Relaxed crystal structures

Y(OH)2I (P21/m), relaxed in r2SCAN+rVV10:
{"group": "P2_1/m", "cell": {"a": 6.316, "b": 3.781, "c": 7.486, "beta": 107.18}, "sites": [["Y", "2e", 0.2165, 0.25, 0.4087], ["O", "2e", 0.0482, 0.25, 0.6439], ["O", "2e", 0.6085, 0.25, 0.4301], ["H", "2e", 0.1412, 0.25, 0.7728], ["H", "2e", 0.6147, 0.25, 0.3023], ["I", "2e", 0.7167, 0.25, 0.9153]]}

YO(OH) (Pmn21), relaxed in r2SCAN+rVV10:
{"group": "Pmn2_1", "cell": {"a": 3.492, "b": 5.463, "c": 4.803}, "sites": [["Y", "2a", 0, 0.2287, 0], ["O", "2a", 0, 0.6173, 0.2102], ["O", "2a", 0, 0.8897, 0.7468], ["H", "2a", 0, 0.7186, 0.0361]]}

YO(OH) (Cmc21), relaxed in r2SCAN+rVV10:
{"group": "Cmc2_1", "cell": {"a": 3.553, "b": 13.61, "c": 4.239}, "sites": [["Y", "4a", 0, 0.6712, 0.25], ["O", "4a", 0, 0.2793, 0.2501], ["O", "4a", 0, 0.0643, 0.2571], ["H", "4a", 0, 0.0145, 0.426]]}

YO(OH) (Pmn21), relaxed in r2SCAN+rVV10:
{"group": "Pmn2_1", "cell": {"a": 3.615, "b": 5.569, "c": 4.262}, "sites": [["Y", "2a", 0, 0.1987, 0], ["O", "2a", 0, 0.0497, 0.5002], ["O", "2a", 0, 0.567, 0.7282], ["H", "2a", 0, 0.6643, 0.9167]]}

YO(OH) (Pmn21), relaxed in r2SCAN:
{"group": "Pmn2_1", "cell": {"a": 3.631, "b": 5.589, "c": 4.271}, "sites": [["Y", "2a", 0, 0.1982, 0], ["O", "2a", 0, 0.0485, 0.4998], ["O", "2a", 0, 0.5668, 0.7279], ["H", "2a", 0, 0.6631, 0.9161]]}

YO(OH) (Pm), relaxed in r2SCAN+rVV10:
{"group": "Pm", "cell": {"a": 4.274, "b": 3.617, "c": 11.364, "beta": 99.69}, "sites": [["Y", "1a", 0.9337, 0, 0.8504], ["Y", "1b", 0.5666, 0.5, 0.1505], ["Y", "1a", 0.1489, 0, 0.3444], ["Y", "1b", 0.3483, 0.5, 0.6562], ["O", "1a", 0.7439, 0, 0.0337], ["O", "1b", 0.2138, 0.5, 0.9673], ["O", "1a", 0.4018, 0, 0.7779], ["O", "1b", 0.104, 0.5, 0.2231], ["O", "1a", 0.6131, 0, 0.2731], ["O", "1b", 0.8789, 0.5, 0.7273], ["O", "1a", 0.4867, 0, 0.531], ["O", "1b", 0.0089, 0.5, 0.4695], ["H", "1a", 0.9546, 0, 0.0811], ["H", "1b", 0.3816, 0.5, 0.9197], ["H", "1a", 0.7148, 0, 0.5405], ["H", "1b", 0.7808, 0.5, 0.46]]}

YO(OH) (Pca21), relaxed in r2SCAN+rVV10:
{"group": "Pca2_1", "cell": {"a": 5.581, "b": 5.503, "c": 5.53}, "sites": [["Y", "4a", 0.0353, 0.3018, 0.25], ["O", "4a", 0.3959, 0.0857, 0.152], ["O", "4a", 0.2509, 0.5525, 0.4966], ["H", "4a", 0.5318, 0.1796, 0.2088]]}
